Relaxed structures from a DFT study of the Al vacancy at the threading screw (c-type) dislocation in AlN (P63mc)

They can include metastable forms and reference structures, such as a clean host or a free molecule. Learned potentials proposed many of the starting structures, and made any amorphous part.

The defect in the dipole's cell (Al335N336, charge -2, net moment 1 μB), relaxed in r2SCAN:
671
Lattice="17.0646 -18.8737 2.4891 20.2065 18.8737 -2.4891 0 0 9.9566" pbc="T T T"
N 26.644 11.678 -1.41
N 17.376 11.677 -1.335
N 15.845 14.337 -1.33
N 20.458 11.693 -1.204
N 23.553 11.691 -1.231
N 18.909 14.407 -1.102
Al 14.231 9.901 -1.031
N 22.006 14.402 -1.045
Al 26.671 9.871 -0.867
Al 15.801 7.23 -0.827
Al 17.349 9.894 -0.769
Al 15.792 12.561 -0.837
N 20.451 17.109 -0.792
Al 25.121 7.178 -0.745
Al 20.452 9.89 -0.654
Al 23.561 9.883 -0.687
Al 25.117 12.574 -0.669
Al 17.35 4.508 -0.558
Al 18.901 7.194 -0.649
Al 22.011 7.187 -0.622
Al 18.893 12.593 -0.625
Al 22.004 12.584 -0.571
Al 20.458 4.496 -0.47
Al 23.579 4.483 -0.526
Al 17.325 15.284 -0.522
Al 20.442 15.28 -0.388
Al 18.909 1.809 -0.235
Al 22.026 1.802 -0.232
N 34.389 1.819 -0.238
N 4.911 4.51 -0.105
Al 1.793 0.884 0.095
Al 4.891 0.884 0.096
Al 35.952 0.879 0.143
N 31.242 1.871 0.062
N 7.977 4.618 0.097
Al 14.123 -0.923 0.202
Al 26.625 -0.95 0.207
N 9.33 2.077 0.175
N 32.833 4.518 0.232
Al 7.935 0.931 0.256
Al 32.783 0.908 0.269
N 9.597 7.212 0.397
Al 15.774 -3.581 0.496
Al 25.104 -3.585 0.491
Al 6.45 3.6 0.484
N 11.158 9.898 0.531
N 11.069 -4.504 0.608
N 29.804 -4.516 0.635
N 11.156 4.508 0.588
Al 29.7 -1.373 0.65
Al 11.06 1.503 0.674
N 29.722 4.494 0.703
Al 12.669 -3.531 0.829
Al 7.979 6.357 0.805
N 12.709 7.209 0.755
Al 26.622 -6.315 0.865
Al 28.116 -3.719 0.879
Al 31.32 3.505 0.937
Al 9.445 3.777 0.883
N 28.189 7.185 0.887
N 14.26 9.903 0.871
N 31.511 -1.925 1.031
N 12.87 1.964 1.041
N 26.635 9.873 1.033
N 7.979 -4.49 1.065
N 26.623 4.478 1.123
N 14.28 4.557 1.096
N 15.817 7.214 1.074
N 17.362 9.904 1.131
N 15.809 12.607 1.06
Al 11.133 -6.291 1.187
N 9.56 -1.742 1.231
N 28.201 1.725 1.243
Al 11.118 6.313 1.163
N 25.086 7.182 1.153
N 20.452 9.896 1.248
N 23.544 9.893 1.214
N 25.093 12.593 1.234
Al 9.573 -9.001 1.328
Al 29.747 -6.278 1.25
N 17.345 4.476 1.342
Al 29.78 6.263 1.292
N 18.901 7.185 1.252
N 21.995 7.184 1.28
Al 12.674 9.011 1.309
N 18.906 12.61 1.275
N 21.999 12.602 1.329
N 4.901 -4.478 1.353
N 20.443 4.474 1.432
N 23.542 4.474 1.377
N 17.352 15.317 1.373
Al 9.565 -3.624 1.521
N 6.427 -1.776 1.536
Al 28.222 8.968 1.474
Al 14.221 11.706 1.461
N 20.45 15.306 1.511
Al 8.016 -6.308 1.56
Al 31.327 -3.62 1.579
N 34.402 -1.744 1.624
N 15.769 1.75 1.579
N 25.069 1.772 1.557
Al 28.215 3.58 1.56
Al 12.703 3.687 1.558
Al 26.667 6.278 1.641
Al 14.236 6.352 1.572
Al 15.785 9.017 1.616
N 3.348 -1.77 1.675
N 18.88 1.769 1.666
N 21.986 1.77 1.67
Al 25.106 8.973 1.722
Al 26.651 11.644 1.673
Al 17.332 11.702 1.745
Al 15.753 14.406 1.735
Al 17.335 6.302 1.811
Al 18.891 8.995 1.798
Al 22 8.988 1.835
Al 23.552 11.68 1.847
Al 6.465 -3.613 1.923
Al 15.774 3.611 1.914
Al 20.446 6.293 1.911
Al 23.557 6.287 1.859
Al 20.44 11.691 1.872
N 17.304 -0.93 1.99
N 20.425 -0.924 1.973
N 23.528 -0.932 1.994
N 1.794 0.926 1.997
N 4.898 0.931 2.002
N 35.946 0.934 2.04
Al 25.116 3.597 1.955
Al 18.871 14.394 1.976
Al 21.992 14.381 2.032
Al 3.351 -3.601 2.081
N 14.097 -0.975 2.122
N 26.578 -0.958 2.082
N 7.942 0.942 2.121
Al 18.887 3.602 2.072
Al 22.002 3.597 2.083
Al 32.738 -0.95 2.232
Al 7.875 -0.885 2.233
Al 10.666 -0.716 2.209
Al 29.33 0.732 2.232
Al 14.139 0.949 2.187
Al 26.559 0.875 2.217
N 32.751 0.97 2.194
N 18.865 -14.375 2.339
N 18.873 -3.611 2.256
N 21.989 -3.613 2.264
Al 4.885 -0.911 2.343
Al 17.321 0.911 2.334
Al 23.543 0.907 2.342
Al 20.425 17.075 2.282
N 15.744 -14.372 2.437
N 20.431 -6.294 2.434
N 15.754 -3.618 2.392
N 25.103 -3.625 2.398
N 29.576 -0.98 2.398
Al 1.787 -0.909 2.382
Al 35.935 -0.909 2.376
Al 20.439 0.91 2.361
N 10.967 1 2.434
N 6.47 3.624 2.39
N 17.313 -11.688 2.522
N 20.424 -11.677 2.487
N 18.873 -8.989 2.522
N 21.981 -8.975 2.549
N 17.319 -6.3 2.494
N 23.547 -6.301 2.522
N 23.522 -11.642 2.603
N 15.765 -9.002 2.639
N 14.199 -11.676 2.705
N 25.101 -8.989 2.725
N 14.209 -6.34 2.697
N 12.639 -3.682 2.735
N 28.195 -3.696 2.74
Al 15.747 -1.768 2.729
Al 18.877 -1.78 2.66
Al 21.989 -1.78 2.668
Al 3.342 1.782 2.681
N 9.551 3.7 2.743
N 8.024 6.331 2.705
N 26.653 -6.32 2.765
Al 25.08 -1.782 2.769
Al 6.427 1.788 2.779
Al 34.363 1.753 2.796
Al 17.309 -15.298 2.884
Al 20.415 -15.294 2.86
N 12.643 -8.993 2.896
Al 20.438 -4.475 2.906
N 31.274 3.64 2.852
Al 18.872 -12.598 3.038
N 11.078 -11.679 3.011
Al 17.334 -4.479 2.967
Al 23.546 -4.476 2.982
Al 28.143 -1.842 3.041
Al 4.902 4.489 2.971
Al 14.201 -15.304 3.056
Al 15.768 -12.603 3.145
Al 21.969 -12.582 3.081
Al 17.333 -9.901 3.15
Al 20.429 -9.884 3.108
Al 18.886 -7.183 3.07
Al 21.984 -7.17 3.091
N 11.085 -6.304 3.089
N 29.786 -6.272 3.149
Al 9.489 1.855 3.05
N 11.158 6.283 3.065
Al 23.519 -9.861 3.218
N 9.535 -8.993 3.228
Al 15.792 -7.208 3.198
Al 14.245 -4.54 3.18
Al 7.974 4.53 3.228
N 29.734 6.29 3.193
N 12.711 8.978 3.209
Al 14.228 -9.899 3.335
Al 25.083 -7.183 3.264
Al 26.63 -4.501 3.252
Al 12.727 -1.958 3.319
Al 32.872 4.502 3.281
Al 12.667 -12.598 3.395
N 9.424 -3.727 3.391
Al 31.325 1.904 3.449
N 28.082 3.687 3.446
N 28.192 8.982 3.375
N 14.266 11.68 3.357
Al 26.638 -9.863 3.465
Al 12.68 -7.208 3.485
N 7.957 -6.333 3.461
N 31.323 -3.501 3.49
N 12.671 3.53 3.457
N 14.25 6.278 3.467
N 26.613 6.314 3.544
Al 9.567 7.206 3.468
N 15.808 8.982 3.515
Al 11.122 -9.907 3.634
Al 28.195 -7.167 3.565
N 25.083 8.988 3.623
Al 11.129 9.909 3.611
N 17.366 11.684 3.641
N 26.636 11.666 3.574
N 15.831 14.38 3.62
Al 11.102 -4.518 3.674
Al 29.721 -4.46 3.721
Al 11.074 4.506 3.685
N 17.348 6.273 3.71
N 18.905 8.979 3.698
N 21.996 8.985 3.737
N 23.548 11.697 3.748
Al 9.567 -7.217 3.846
N 6.428 -3.578 3.834
N 10.962 -1.374 3.804
N 15.787 3.566 3.805
Al 29.742 4.485 3.767
N 20.444 6.275 3.811
N 23.534 6.278 3.762
Al 12.664 7.204 3.844
N 20.454 11.695 3.773
N 29.599 1.262 3.892
N 25.069 3.577 3.863
Al 14.226 9.902 3.949
N 18.905 14.407 3.878
N 22.007 14.406 3.933
N 3.338 -3.573 3.981
N 18.885 3.575 3.97
N 21.981 3.574 3.983
Al 28.22 7.185 3.959
N 7.901 -0.869 4.079
N 32.802 -0.841 4.142
N 14.131 0.869 4.103
N 26.552 0.868 4.078
Al 14.201 4.497 4.15
Al 26.663 9.867 4.115
Al 15.785 12.592 4.128
Al 7.965 -4.599 4.18
Al 9.285 -2.057 4.213
N 4.877 -0.877 4.243
N 17.311 0.878 4.227
N 23.517 0.877 4.241
Al 26.628 4.557 4.235
Al 15.777 7.202 4.15
Al 25.099 7.202 4.236
Al 17.338 9.894 4.206
N 20.458 17.113 4.183
N 1.788 -0.877 4.281
N 35.949 -0.869 4.269
N 20.426 0.881 4.26
Al 12.475 1.777 4.265
Al 27.985 2.006 4.28
Al 18.887 7.193 4.327
Al 20.444 9.892 4.324
Al 23.553 9.891 4.292
Al 25.115 12.578 4.309
Al 4.896 -4.505 4.431
Al 17.318 4.499 4.417
Al 21.998 7.192 4.358
Al 18.888 12.593 4.353
Al 22.001 12.588 4.407
Al 31.216 -1.793 4.456
Al 20.439 4.497 4.508
Al 23.548 4.496 4.456
Al 17.324 15.293 4.452
N 15.809 -1.824 4.625
N 18.896 -1.81 4.56
N 22.006 -1.809 4.569
N 3.373 1.81 4.582
Al 15.715 1.807 4.599
Al 20.443 15.283 4.588
Al 6.426 -1.81 4.672
N 25.131 -1.808 4.669
Al 34.34 -1.787 4.665
N 6.511 1.81 4.681
Al 18.87 1.808 4.736
Al 25.085 1.799 4.678
N 34.422 1.827 4.696
N 17.309 -15.261 4.785
N 20.424 -15.26 4.762
N 20.448 -4.496 4.808
Al 3.335 -1.807 4.759
Al 21.988 1.805 4.752
N 18.877 -12.578 4.939
N 17.336 -4.508 4.867
N 23.573 -4.497 4.885
N 28.27 -1.87 4.872
N 9.689 1.86 4.907
N 4.934 4.502 4.874
N 14.188 -15.261 4.953
N 15.758 -12.579 5.046
N 21.987 -12.567 4.983
N 20.438 -9.881 5.01
N 18.888 -7.194 4.971
N 22.002 -7.182 4.993
N 17.33 -9.898 5.05
N 23.548 -9.868 5.118
N 15.79 -7.231 5.098
N 14.27 -4.616 5.077
N 26.699 -4.512 5.144
Al 17.355 -0.882 5.062
Al 20.454 -0.883 5.051
Al 23.57 -0.882 5.08
Al 1.805 0.885 5.074
Al 4.925 0.882 5.085
Al 35.97 0.883 5.113
N 8.054 4.52 5.119
Al 17.295 -17.095 5.188
N 14.209 -9.887 5.235
N 25.119 -7.194 5.162
N 12.916 -2.075 5.151
Al 14.312 -0.928 5.228
Al 26.754 -0.915 5.172
Al 8.121 0.926 5.185
N 32.867 4.568 5.179
N 12.645 -12.558 5.291
Al 18.899 -3.578 5.335
Al 22.009 -3.575 5.342
Al 32.925 0.914 5.321
N 31.455 1.973 5.298
Al 18.865 -14.397 5.416
N 26.672 -9.882 5.364
N 12.651 -7.21 5.388
N 9.61 7.203 5.366
Al 15.756 -14.406 5.514
N 11.091 -9.895 5.535
N 28.242 -7.195 5.463
Al 20.443 -6.273 5.513
Al 15.798 -3.597 5.458
Al 25.125 -3.566 5.485
Al 6.473 3.584 5.478
N 11.16 9.896 5.51
Al 17.326 -11.703 5.599
Al 20.424 -11.685 5.565
Al 18.885 -8.986 5.599
Al 21.982 -8.968 5.63
Al 17.345 -6.289 5.568
Al 23.551 -6.267 5.604
N 11.091 -4.505 5.574
N 29.822 -4.495 5.609
N 11.177 4.506 5.579
Al 23.515 -11.661 5.69
Al 15.794 -9.011 5.719
N 9.539 -7.205 5.747
Al 11.187 -1.5 5.653
N 29.715 4.508 5.661
N 12.705 7.198 5.741
Al 14.225 -11.692 5.779
Al 25.089 -8.97 5.804
Al 14.27 -6.353 5.79
Al 26.657 -6.265 5.842
Al 28.237 -3.484 5.821
Al 9.577 3.535 5.804
Al 8.019 6.304 5.776
N 14.262 9.894 5.848
Al 12.803 -3.773 5.863
Al 29.78 1.126 5.867
N 28.186 7.203 5.86
Al 12.677 -9.005 5.974
N 9.377 -1.961 6.025
Al 31.379 3.68 5.968
N 14.268 4.491 6.033
N 15.81 7.194 6.046
N 26.645 9.896 6.015
N 15.838 12.571 6.029
Al 11.119 -11.697 6.095
N 7.966 -4.554 6.085
N 28.032 1.897 6.094
N 26.624 4.524 6.139
N 25.085 7.2 6.136
N 17.367 9.886 6.105
Al 11.131 -6.308 6.153
Al 29.746 -6.249 6.23
N 12.686 1.744 6.2
Al 11.115 6.295 6.153
N 18.903 7.181 6.229
N 20.456 9.893 6.226
N 23.547 9.9 6.193
N 25.105 12.605 6.209
Al 9.574 -9.004 6.304
N 4.9 -4.471 6.332
N 31.396 -1.758 6.277
N 17.346 4.479 6.32
Al 29.774 6.28 6.265
N 21.998 7.184 6.259
Al 12.676 9.003 6.287
N 18.917 12.6 6.254
N 22.008 12.602 6.308
N 20.447 4.474 6.41
N 23.546 4.472 6.357
Al 14.234 11.697 6.428
N 17.383 15.306 6.36
Al 9.544 -3.682 6.544
N 15.819 1.778 6.503
Al 12.681 3.627 6.49
Al 14.231 6.31 6.526
Al 28.227 8.983 6.454
N 20.471 15.303 6.487
Al 8.011 -6.347 6.562
Al 31.312 -3.554 6.566
N 6.476 -1.748 6.568
N 34.434 -1.748 6.561
N 25.112 1.748 6.577
N 18.898 1.772 6.638
Al 28.214 3.626 6.612
Al 26.665 6.311 6.639
Al 15.785 9.002 6.589
N 3.363 -1.765 6.66
N 22.003 1.767 6.653
Al 25.112 8.991 6.704
Al 17.348 11.678 6.721
Al 26.675 11.678 6.651
Al 15.815 14.341 6.726
Al 17.336 6.302 6.788
Al 23.561 6.288 6.839
Al 18.896 8.988 6.776
Al 22.005 8.988 6.814
Al 23.563 11.687 6.824
Al 6.471 -3.607 6.903
Al 15.78 3.615 6.891
Al 25.125 3.591 6.934
Al 20.45 6.292 6.889
Al 20.451 11.687 6.85
N 17.35 -0.929 6.968
N 20.454 -0.925 6.953
N 23.578 -0.932 6.976
N 1.816 0.928 6.975
N 4.94 0.932 6.98
N 35.976 0.94 7.015
Al 18.894 3.603 7.047
Al 18.898 14.384 6.953
Al 22.011 14.38 7.009
N 17.319 -17.06 7.087
Al 3.355 -3.598 7.063
N 26.775 -0.956 7.079
N 14.307 -0.939 7.093
N 8.147 0.977 7.106
Al 22.009 3.596 7.065
N 18.891 -3.612 7.236
N 22.008 -3.613 7.242
Al 8.107 -0.945 7.174
Al 32.851 -0.897 7.209
Al 11.575 0.725 7.179
Al 14.368 0.888 7.202
Al 26.746 0.922 7.207
N 32.904 0.958 7.178
N 18.875 -14.376 7.317
Al 4.923 -0.909 7.325
Al 17.36 0.913 7.308
Al 20.458 0.91 7.34
Al 23.578 0.906 7.327
Al 20.464 17.071 7.262
N 15.754 -14.37 7.416
N 20.441 -6.297 7.413
N 15.778 -3.621 7.364
N 25.136 -3.61 7.379
N 11.284 -0.992 7.408
Al 1.8 -0.907 7.36
Al 35.95 -0.905 7.355
N 6.491 3.62 7.374
N 17.32 -11.687 7.5
N 20.435 -11.681 7.467
N 18.88 -8.991 7.5
N 21.992 -8.982 7.529
N 17.329 -6.304 7.47
N 23.56 -6.294 7.503
N 23.547 -11.669 7.587
N 15.771 -8.998 7.619
Al 18.906 -1.781 7.642
Al 22.022 -1.779 7.644
N 14.209 -11.662 7.679
N 25.112 -8.985 7.702
N 14.226 -6.327 7.691
N 26.681 -6.296 7.733
N 12.697 -3.696 7.723
N 28.292 -3.587 7.72
Al 15.82 -1.785 7.75
Al 25.174 -1.758 7.713
Al 3.366 1.782 7.655
Al 6.498 1.77 7.715
N 9.606 3.683 7.71
N 8.037 6.34 7.668
Al 20.429 -15.295 7.838
N 29.694 1.032 7.758
Al 34.418 1.77 7.82
N 31.314 3.665 7.826
Al 17.318 -15.297 7.864
N 12.646 -8.986 7.874
Al 17.348 -4.485 7.942
Al 20.453 -4.475 7.884
Al 14.211 -15.295 8.029
Al 18.879 -12.598 8.017
N 11.085 -11.67 7.996
Al 18.893 -7.185 8.049
Al 23.571 -4.465 7.961
Al 12.758 -1.85 8.026
Al 4.913 4.481 7.952
Al 15.774 -12.599 8.121
Al 21.981 -12.59 8.063
Al 17.337 -9.9 8.129
Al 20.436 -9.887 8.087
Al 21.996 -7.172 8.069
N 11.09 -6.279 8.054
N 29.788 -6.279 8.132
N 11.162 6.304 8.055
Al 23.535 -9.873 8.194
N 9.539 -8.974 8.206
Al 15.802 -7.205 8.185
Al 25.103 -7.17 8.232
Al 14.275 -4.525 8.208
Al 26.694 -4.457 8.182
Al 28.383 -1.755 8.173
Al 31.317 1.785 8.164
Al 8.001 4.543 8.157
N 29.739 6.275 8.166
N 12.714 8.988 8.186
Al 14.234 -9.889 8.315
Al 9.516 1.961 8.298
Al 32.889 4.49 8.294
N 14.272 11.674 8.329
Al 12.688 -12.569 8.381
Al 26.641 -9.873 8.441
N 31.425 -3.658 8.439
N 9.576 -3.526 8.443
N 12.822 3.728 8.36
N 14.29 6.332 8.427
N 28.196 8.975 8.354
Al 12.684 -7.198 8.459
Al 28.199 -7.168 8.544
N 7.998 -6.275 8.457
N 28.209 3.53 8.507
N 26.645 6.27 8.535
Al 9.568 7.209 8.451
N 15.821 8.997 8.49
Al 11.124 -9.895 8.616
Al 11.144 4.519 8.644
N 25.095 8.977 8.603
Al 11.127 9.902 8.588
Al 11.174 -4.5 8.671
Al 29.777 -4.469 8.695
N 17.362 6.281 8.692
N 23.548 6.269 8.738
N 18.913 8.978 8.678
N 22.003 8.981 8.715
Al 9.584 -7.197 8.837
N 6.46 -3.564 8.794
N 29.957 -0.994 8.804
N 11.281 1.378 8.778
N 15.818 3.579 8.801
N 25.101 3.557 8.827
Al 29.807 4.468 8.763
N 20.455 6.274 8.789
Al 12.681 7.217 8.811
N 18.908 3.575 8.947
Al 28.232 7.172 8.945
N 3.36 -3.572 8.962
N 14.343 0.872 9.049
N 22.003 3.572 8.963
Al 8.045 -4.493 9.138
Al 31.519 -1.895 9.136
N 8.116 -0.866 9.09
N 33.007 -0.827 9.083
N 26.737 0.845 9.117
Al 14.281 4.601 9.148
N 4.935 -0.875 9.218
N 17.368 0.879 9.208
N 20.457 0.88 9.239
N 23.571 0.874 9.22
Al 28.489 1.667 9.2
Al 12.959 2.059 9.184
Al 26.699 4.464 9.192
Al 9.769 -1.774 9.255
N 1.821 -0.878 9.259
N 36.005 -0.872 9.255
Al 4.927 -4.495 9.406
N 18.87 -1.808 9.543
N 21.987 -1.811 9.543
Al 6.531 -1.804 9.588
N 25.08 -1.831 9.607
N 3.35 1.812 9.555
N 6.436 1.826 9.611
Al 15.819 1.813 9.639
Al 25.187 1.784 9.612
N 20.436 -15.26 9.738
Al 3.376 -1.805 9.729
N 15.733 -1.808 9.652
Al 34.425 -1.793 9.678
N 17.321 -15.258 9.764
N 17.311 -4.499 9.845
N 20.434 -4.496 9.785
N 14.206 -15.254 9.929
N 18.878 -12.575 9.917
N 23.553 -4.504 9.861
N 12.553 -1.858 9.883
N 15.763 -12.572 10.022
N 21.99 -12.573 9.963
N 17.323 -9.888 10.03
N 20.435 -9.881 9.988
N 18.877 -7.19 9.95
N 21.992 -7.185 9.969
N 28.039 -2.067 10.037
Al 20.44 -0.884 10.028
Al 23.549 -0.888 10.046
N 23.542 -9.874 10.092
N 15.766 -7.2 10.083
N 25.1 -7.216 10.132
N 26.636 -4.595 10.079
N 14.192 -4.517 10.099
Al 17.32 -0.879 10.051
Al 17.315 -17.093 10.168
N 14.206 -9.881 10.215
N 12.657 -12.563 10.279
N 26.669 -9.883 10.343
Al 18.883 -3.577 10.312
Al 21.995 -3.576 10.319
Al 18.873 -14.396 10.394
N 12.637 -7.2 10.357
N 28.231 -7.203 10.447
Al 15.767 -14.397 10.492
Al 20.426 -11.686 10.543
N 11.091 -9.893 10.514
Al 20.436 -6.272 10.49
Al 17.327 -11.695 10.578
Al 18.881 -8.983 10.577
Al 21.978 -8.97 10.605
Al 17.333 -6.28 10.55
Al 23.541 -6.275 10.576
Al 23.518 -11.665 10.659
Al 15.784 -8.993 10.698
N 9.542 -7.198 10.734
Al 14.23 -11.688 10.762
Al 25.079 -8.983 10.78
Al 14.23 -6.299 10.762
Al 12.675 -8.995 10.952
Al 11.122 -11.7 11.068
N 17.305 -17.061 12.069
